Orthorhombic Fr2Te3 from first principles

The starting structure is a guess, made by putting other elements into another crystal's structure, with its cell estimated from like compounds, by learned potentials and a fit to DFT's volumes.

Structure relaxed by HSE06 in our DFT code. Relaxed separately: r2SCAN (our DFT code), the machine-learned potential PET-MAD-S 1.6 and r2SCAN+D4 (our DFT code).

Computing times, on virtual CPUs of a shared AMD EPYC server
Method | k-points | One run
HSE06 (our DFT code) | 4×4×3 | 64 s on 8 CPUs
r2SCAN (our DFT code) | 4×4×3 | 61 s on 2 CPUs
r2SCAN+D4 (our DFT code) | 4×4×3 | 42 s on 2 CPUs
rMS-RPBEl (VASP) | 4×4×3 | not given
HSE12 (our DFT code) | 2×2×2 | 65 s on 2 CPUs
PET-MAD-S 1.6 | n/a | under 1 s on 1 CPU
One run is the wall time to compute the 10-atom cell from scratch, at fixed geometry with those k-points, plus any analysis of its bands, orbitals and charges, which differs between methods. Semilocal runs correct the energies, forces and stresses of HSE12 (our DFT code) for a coarse k-mesh, and a single run's time leaves them out.

Spin-orbit coupling is left out of the properties listed below, though the crystal holds Te.

The crystal is orthorhombic (Cmc21). Its primitive cell in POSCAR format:
Fr2Te3
1.0
4.4069 -6.3026 0
4.4069 6.3026 0
0 0 8.9326
Te Fr
6 4
Direct
0.7147 0.2853 0.1667
0.2853 0.7147 0.6667
0.9112 0.5754 0.3505
0.0888 0.4246 0.8505
0.4246 0.0888 0.3505
0.5754 0.9112 0.8505
0.9192 0.0808 0.503
0.0808 0.9192 0.003
0.5929 0.4071 0.7195
0.4071 0.5929 0.2195

Property | HSE06 | r2SCAN | PET-MAD-S 1.6 | r2SCAN+D4
Band gap (eV) | 1.26 | 0.79 | n/a | 0.79
Formation energy (eV/atom) | −0.801 | −0.871 | −0.851 | −0.864
Volume per atom (Å³) | 49.62 | 49.21 | 47.98 | 47.74
Bulk modulus (GPa) | n/a | n/a | 11 | n/a
Harmonic-mean electron mass (m_e) | n/a | 0.413 | n/a | 0.404
Harmonic-mean hole mass (m_e) | n/a | 1.42 | n/a | n/a

PBEsol in our DFT code disagrees on the volume per atom, giving 44.06 Å³.

At 0 K, PBEsol in our DFT code finds no imaginary vibration at the zone centre.